Relaxed surfaces of CoAu7Sb12Bi4 (R-3)

Miller indices refer to the conventional cell with roughly a = 9.5 Å, c = 23.3 Å. A slab's termination, or an adsorbate's site, needn't be the most stable one. Unless it was free, the lattice is the bulk crystal's, which may come from another functional.

A (01-12) slab (14 Au, 8 Bi, 2 Co and 24 Sb atoms), relaxed in r2SCAN with the first 23 atoms held:
48
Lattice="9.4131 0 0 0 9.6232 0 0 0 26.3839" pbc="T T F"
Sb 2.33 6.054 10.745
Sb 7.203 1.157 10.813
Sb 1.095 2.249 10.833
Sb 5.876 7.235 10.775
Co 0 0 11.586
Au 4.707 0 11.586
Au 0 4.812 11.586
Au 4.707 4.812 11.586
Sb 8.318 7.374 12.339
Sb 3.538 2.388 12.397
Sb 7.083 3.569 12.427
Sb 2.21 8.466 12.359
Sb 0.089 1.091 13.957
Bi 6.011 0 14.073
Bi 1.318 4.812 14.063
Sb 4.808 5.993 14.134
Au 2.46 2.406 14.95
Au 7.166 2.406 14.95
Au 2.46 7.217 14.95
Au 7.166 7.217 14.95
Bi 3.601 0 15.836
Bi 8.321 4.812 15.826
Sb 0.111 8.442 15.765
Bi 6.27 0.328 7.06
Bi 1.54 5.138 7.114
Sb 4.844 6.491 7.378
Sb 0.134 1.64 7.478
Au 7.188 7.636 8.335
Au 7.199 2.653 8.405
Au 2.444 2.812 8.4
Au 2.503 7.503 8.385
Bi 3.802 0.315 8.844
Sb 4.85 3.993 8.863
Bi 8.468 5.116 8.858
Sb 0.148 8.829 9.108
Sb 4.869 3.683 15.838
Sb 7.594 1.567 17.622
Sb 1.711 2.717 17.638
Sb 3.007 6.297 17.62
Sb 6.328 7.378 17.691
Co 5.204 5.027 17.899
Au 0.571 0.287 18.145
Au 5.275 0.351 18.208
Au 0.587 5.197 18.179
Sb 7.428 4.221 18.823
Sb 4.306 2.907 18.944
Sb 2.949 8.836 19.04
Sb 8.909 7.543 19.064

A (01-12) slab (28 Au, 16 Bi, 4 Co and 48 Sb atoms), relaxed in r2SCAN with the first 40 atoms held:
96
Lattice="9.6232 0 0 0 18.8263 0 0 0 27.9149" pbc="T T F"
Co 0 0 11.586
Au 4.812 0 11.586
Au 0 4.707 11.586
Au 4.812 4.707 11.586
Co 0 9.413 11.586
Au 4.812 9.413 11.586
Au 0 14.12 11.586
Au 4.812 14.12 11.586
Sb 7.374 1.095 12.339
Sb 7.374 10.508 12.339
Sb 3.569 2.33 12.427
Sb 2.388 5.876 12.397
Sb 8.466 7.203 12.359
Sb 3.569 11.743 12.427
Sb 2.388 15.289 12.397
Sb 8.466 16.616 12.359
Sb 1.091 9.325 13.957
Sb 1.091 18.738 13.957
Bi 0 3.402 14.073
Sb 5.993 4.605 14.134
Bi 4.812 8.095 14.063
Bi 0 12.815 14.073
Sb 5.993 14.019 14.134
Bi 4.812 17.508 14.063
Au 2.406 2.247 14.95
Au 7.217 2.247 14.95
Au 2.406 6.954 14.95
Au 7.217 6.954 14.95
Au 2.406 11.66 14.95
Au 7.217 11.66 14.95
Au 2.406 16.367 14.95
Au 7.217 16.367 14.95
Bi 4.812 1.092 15.826
Bi 0 5.812 15.836
Sb 8.442 9.302 15.765
Bi 4.812 10.505 15.826
Bi 0 15.226 15.836
Sb 8.442 18.715 15.765
Sb 3.72 4.583 15.942
Sb 3.72 13.996 15.942
Bi 0.295 2.961 7.148
Bi 5.113 7.825 7.242
Bi 0.125 12.437 7.216
Bi 5.094 15.959 7.191
Sb 6.44 4.477 7.398
Sb 1.58 9.169 7.421
Sb 1.673 18.731 7.443
Au 7.54 2.19 8.426
Au 2.494 11.533 8.436
Au 2.706 2.169 8.527
Au 7.465 6.78 8.46
Au 2.777 6.917 8.452
Au 2.619 16.434 8.54
Au 7.421 16.598 8.507
Au 7.602 11.42 8.589
Bi 5.089 0.651 8.77
Bi 0.317 5.521 8.846
Sb 3.996 4.509 8.924
Bi 5.017 10.366 8.9
Bi 0.181 15.03 8.87
Sb 3.784 13.983 8.958
Sb 8.869 9.064 9.148
Sb 8.921 18.769 9.146
Sb 7.211 3.528 10.844
Sb 6.013 7.085 10.833
Sb 7.21 12.974 10.801
Sb 6.003 16.487 10.846
Sb 1.111 2.203 10.92
Sb 2.253 8.336 10.904
Sb 1.096 11.611 10.924
Sb 2.234 17.76 10.929
Sb 1.516 1.888 17.613
Sb 1.546 11.299 17.642
Sb 2.688 17.173 17.646
Sb 6.249 6.496 17.663
Sb 2.631 7.726 17.664
Sb 7.357 12.554 17.698
Sb 6.285 15.884 17.655
Sb 7.389 3.077 17.826
Co 5.034 13.685 17.982
Au 0.322 4.204 18.247
Co 4.946 4.308 18.171
Au 0.215 8.908 18.161
Au 5.117 8.887 18.23
Au 0.341 13.62 18.236
Au 0.252 18.321 18.168
Au 5.162 18.308 18.22
Sb 4.192 11.458 18.844
Sb 4.097 2.018 18.913
Sb 2.883 14.59 18.99
Sb 2.768 5.217 19.123
Sb 7.487 9.98 19.074
Sb 8.815 15.948 19.062
Sb 7.504 0.516 19.183
Sb 8.704 6.447 19.223
Sb 6.464 4.559 20.158

A (0001) slab (28 Au, 16 Bi, 4 Co and 48 Sb atoms), relaxed in r2SCAN with the first 38 atoms held:
96
Lattice="9.6232 0 0 0 16.6679 0 0 0 29.6571" pbc="T T F"
Bi 0 5.556 11.843
Bi 4.812 13.89 11.843
Sb 7.374 0.038 12.773
Sb 1.157 1.928 12.773
Sb 5.903 6.367 12.773
Sb 2.563 8.372 12.773
Sb 5.969 10.262 12.773
Sb 1.091 14.701 12.773
Sb 3.569 0.697 13.821
Sb 7.235 2.743 13.821
Sb 3.63 4.895 13.821
Sb 8.381 9.031 13.821
Sb 2.424 11.077 13.821
Sb 8.442 13.229 13.821
Bi 0 5.556 14.829
Bi 4.812 13.89 14.829
Au 0 2.778 15.244
Au 4.812 2.778 15.244
Au 2.406 6.945 15.244
Au 7.217 6.945 15.244
Au 0 11.112 15.244
Au 4.812 11.112 15.244
Au 2.406 15.279 15.244
Au 7.217 15.279 15.244
Bi 0 0 15.659
Bi 4.812 8.334 15.659
Sb 5.993 0.661 16.666
Sb 2.388 2.813 16.666
Sb 6.054 4.859 16.666
Sb 1.181 8.995 16.666
Sb 7.2 11.147 16.666
Sb 1.242 13.193 16.666
Sb 8.466 3.628 17.715
Sb 2.249 5.518 17.715
Sb 8.532 7.523 17.715
Sb 3.654 11.961 17.715
Sb 7.06 13.852 17.715
Sb 3.72 15.857 17.715
Bi 0.129 0.306 6.856
Bi 9.573 11.768 6.89
Bi 4.961 2.521 7.11
Au 2.623 1.304 7.875
Au 7.407 1.411 7.863
Au 0.062 14.401 7.926
Au 4.739 13.995 8.242
Au 4.564 4.96 8.334
Au 0.05 5.599 8.28
Au 1.914 10.417 8.368
Au 8.064 10.058 8.483
Sb 2.291 13.123 8.79
Sb 7.126 5.481 9.047
Sb 1.186 7.903 9.004
Sb 6.122 11.827 9.036
Sb 1.392 3.449 9.056
Sb 5.846 16.207 9.107
Sb 1.609 16.212 9.66
Sb 3.529 6.584 10.148
Sb 7.026 8.165 10.142
Sb 8.739 1.965 10.153
Sb 3.933 10.295 10.163
Sb 8.219 14.867 10.205
Bi 4.779 2.714 10.472
Bi 9.583 11.096 10.8
Au 7.153 4.129 11.435
Au 4.822 0.064 11.537
Au 2.468 4.179 11.46
Co 4.822 8.331 11.5
Au 0.004 8.358 11.477
Au 2.391 12.446 11.478
Au 7.225 12.481 11.479
Co 9.571 16.654 11.523
Bi 4.796 8.374 18.724
Bi 0.027 16.641 18.725
Co 0.006 5.548 18.921
Co 4.803 13.897 18.881
Au 7.248 1.407 19.05
Au 4.811 5.585 19.042
Au 7.279 9.729 19.023
Au 2.337 9.788 19.022
Au 9.573 13.805 19.03
Au 2.451 1.382 19.055
Bi 4.84 2.806 19.618
Bi 9.609 11.106 20.188
Sb 1.133 3.679 20.304
Sb 7.452 5.605 20.294
Sb 1.026 7.438 20.32
Sb 5.862 12.021 20.285
Sb 2.654 13.833 20.297
Sb 5.943 15.761 20.269
Sb 2.975 11.155 21.34
Sb 8.059 13.665 21.35
Sb 3.511 0.29 21.421
Sb 7.627 2.881 21.418
Sb 3.341 5.211 21.396
Sb 8.164 8.521 21.351
Bi 4.809 2.79 22.683

A (02-21) slab (21 Au, 12 Bi, 3 Co and 36 Sb atoms), relaxed in r2SCAN with the first 24 atoms held:
72
Lattice="9.6232 0 0 -4.8116 15.4489 0 0 0 26.2877" pbc="T T F"
Sb 8.442 1.72 11.329
Sb 7.06 5.662 11.416
Sb -1.242 9.439 11.36
Au 0 6.975 11.617
Co 4.812 6.975 11.617
Au -2.406 14.7 11.617
Au 2.406 14.7 11.617
Sb 2.563 8.289 11.819
Sb 1.242 4.512 11.875
Sb 1.181 12.231 11.906
Bi 4.812 11.121 12.375
Bi 4.812 14.058 12.912
Sb 3.654 5.322 13.276
Sb 2.424 1.333 13.446
Sb -1.091 12.997 13.543
Au 0 2.738 13.667
Au 4.812 2.738 13.667
Au -2.406 10.463 13.667
Au 2.406 10.463 13.667
Sb 5.903 7.928 13.791
Sb 7.2 4.144 13.888
Sb 5.969 0.155 14.058
Bi 0 6.867 14.422
Bi 0 9.805 14.959
Bi 0.589 2.815 7.045
Sb 3.614 2.975 7.114
Sb -2.777 14.782 7.276
Au 4.595 0.52 7.559
Sb 7.302 1.548 7.63
Sb 5.984 5.12 7.696
Sb -0.241 9.208 7.675
Sb 0.843 13.416 7.87
Co -0.081 0.413 8.032
Au -2.215 7.431 8.142
Au 1.839 7.605 8.411
Bi -0.098 5.509 8.837
Sb 3.492 13.959 9.071
Sb 3.823 6.05 9.416
Sb 2.412 10.054 9.45
Au 2.408 3.603 9.547
Au 4.77 11.452 9.511
Sb -2.484 12.799 9.486
Au 7.242 3.549 9.572
Au -0.094 11.301 9.567
Sb 1.222 1.125 9.919
Sb 5.872 8.771 10.022
Bi 0.032 15.213 10.335
Bi 4.819 2.763 10.792
Sb 3.584 8.647 15.322
Sb 8.495 0.848 15.385
Au 2.468 6.185 15.636
Co 0.152 13.85 15.64
Au 7.133 6.28 15.707
Sb 2.405 12.482 15.666
Au 4.942 13.815 15.783
Sb -2.115 15.095 15.896
Sb 0.926 3.942 16.081
Sb -3.257 11.452 16.11
Bi 4.608 3.21 16.538
Sb -0.606 11.984 17.239
Au 2.21 1.891 17.289
Au 7.102 2.243 17.353
Au 5.202 9.395 17.398
Sb 1.044 15.211 17.623
Sb -1.339 4.736 17.725
Au 0.445 9.302 17.733
Bi 4.47 6.451 17.781
Sb -2.107 8.047 17.802
Sb 2.803 10.698 17.988
Sb 1.447 6.794 18.16
Bi 3.736 14.118 18.367
Bi -0.108 1.626 18.797

A (10-14) slab (21 Au, 12 Bi, 3 Co and 36 Sb atoms), relaxed in r2SCAN with the first 24 atoms held:
72
Lattice="9.6232 0 0 0 13.4616 0 0 0 27.6271" pbc="T T F"
Sb 3.654 5.74 11.934
Au 2.406 3.143 12.101
Au 7.217 3.143 12.101
Sb 1.242 7.349 12.104
Au 2.406 9.873 12.101
Au 7.217 9.873 12.101
Sb 3.569 12.398 12.098
Sb 1.157 0.545 12.268
Bi 4.812 2.221 13.214
Bi 4.812 8.961 13.228
Sb 7.2 5.66 13.259
Sb 7.374 12.446 13.335
Sb 8.532 2.076 14.44
Sb 8.442 8.984 14.433
Sb 1.181 3.884 14.474
Au 0 6.434 14.453
Au 4.812 6.434 14.453
Sb 1.091 10.791 14.467
Co 0 13.164 14.453
Au 4.812 13.164 14.453
Sb 2.249 0.421 15.571
Sb 2.424 7.207 15.647
Bi 4.812 3.906 15.679
Bi 4.812 10.647 15.693
Sb 6.127 0.658 7.526
Bi 0.228 1.649 7.46
Sb 8.661 5.336 7.601
Sb 8.358 12.264 7.605
Bi 0.427 8.425 7.732
Sb 6.271 7.255 7.781
Au 7.488 9.663 8.043
Au 7.401 2.955 8.102
Au 1.759 3.897 8.09
Au 2.299 10.404 8.336
Sb 2.41 13.024 8.422
Sb 2.785 6.299 8.5
Sb 3.497 2.524 9.705
Sb 5.798 4.243 9.846
Au 4.783 13.443 9.844
Au 0.094 6.489 9.864
Co 4.924 6.607 9.886
Sb 3.871 8.912 9.932
Sb 5.948 10.882 9.868
Au 0.036 13.301 9.866
Bi 9.613 3.704 10.549
Bi 0.053 10.459 10.477
Sb 7.178 7.339 10.862
Sb 7.253 0.652 10.952
Sb 8.466 12.351 16.5
Sb 8.347 5.528 16.625
Sb 6.115 0.573 16.69
Au 7.297 3.025 16.726
Sb 6.059 7.28 16.8
Au 7.304 9.809 16.77
Au 2.362 2.948 16.872
Au 2.36 9.698 16.887
Sb 2.338 12.232 18.016
Sb 2.479 5.556 18.064
Bi 9.482 2.267 18.458
Bi 9.512 9.037 18.458
Co 4.936 6.318 18.721
Au 4.866 13.021 18.919
Sb 5.759 3.939 18.968
Au 9.57 6.143 18.968
Au 9.505 12.84 18.993
Sb 3.755 8.475 19.058
Sb 5.944 10.522 19.087
Sb 3.584 1.962 19.17
Sb 7.082 6.78 20.016
Sb 7.246 0.14 20.295
Bi 8.176 4.022 20.752
Bi 8.337 10.868 20.871
